Sr2La2O2S3 (C2/m)

This crystal was built from Sr2Bi2O2S3 (C2/m; itself a constructed crystal) by replacing Bi by La.

How was it computed?
Structure relaxed by r2SCAN in a DFT program. Also run on that structure: the hybrid HSE06 and the hybrid DD-r2SCANH+SOC. Relaxed separately: PBEsol.

Computing times, on virtual CPUs of a shared AMD EPYC server
Method | k-points | One run
r2SCAN | 6×6×6 | 1.7 min on 1 CPU
PBEsol | 6×6×6 | 74 s on 1 CPU
r2SCAN (second run) | 6×6×6 | 66 s on 1 CPU
HSE06 | 4×4×4 | 72 s on 2 CPUs
DD-r2SCANH+SOC | 4×4×4 | 3.1 min on 8 CPUs
One run is the wall time to compute the 9-atom cell from scratch, at fixed geometry with those k-points, plus any analysis of its bands, orbitals and charges, which differs between methods. One run of DD-r2SCANH+SOC leaves out the run for its permittivity.

The formation energy's elemental references include the S8 molecule. DD-r2SCANH is a dielectric-dependent global hybrid on r2SCAN, whose share of exact exchange is 1/ε∞. By the cell's electronic permittivity in r2SCAN, 1/ε∞ is 23.2%.

What does the calculation predict?
Band gap (eV): r2SCAN gives 2.70, HSE06 gives 3.24, PBEsol gives 2.21, DD-r2SCANH+SOC gives 4.03
Formation energy (eV/atom): r2SCAN gives −2.857, PBEsol gives −2.595
Volume per atom (Å³): r2SCAN gives 25.33, PBEsol gives 24.50
Mean static permittivity: r2SCAN gives 12.3, PBEsol gives 12.9
Bulk modulus (GPa): PBEsol gives 57
Long-wavelength refractive index: r2SCAN gives 2.08, PBEsol gives 2.19

In r2SCAN the gap is indirect; the conduction edge is mainly La d.

What is known of its stability?
At 0 K, r2SCAN finds no imaginary vibration at the zone centre.

Where are the atoms?
The crystal is monoclinic (C2/m). Its primitive cell in extended XYZ format, in Å:
9
Lattice="0 -4.1404 0 -6.8058 2.0702 0.494 -0.5978 2.0702 -8.0478" pbc="T T T"
O -0.695 -2.07 -2.797
O -6.709 2.07 -4.757
S 0 0 0
S -3.534 0 -6.054
S -3.869 0 -1.499
Sr -1.411 -2.07 -5.132
Sr -5.993 2.07 -2.422
La -1.91 -2.07 -0.998
La -5.494 2.07 -6.556

Sr has 3 O at 2.44 to 2.56 and 3 S at 3.03 to 3.11 Å; La has 1 O at 2.17 and 5 S at 2.89 to 3.16 Å.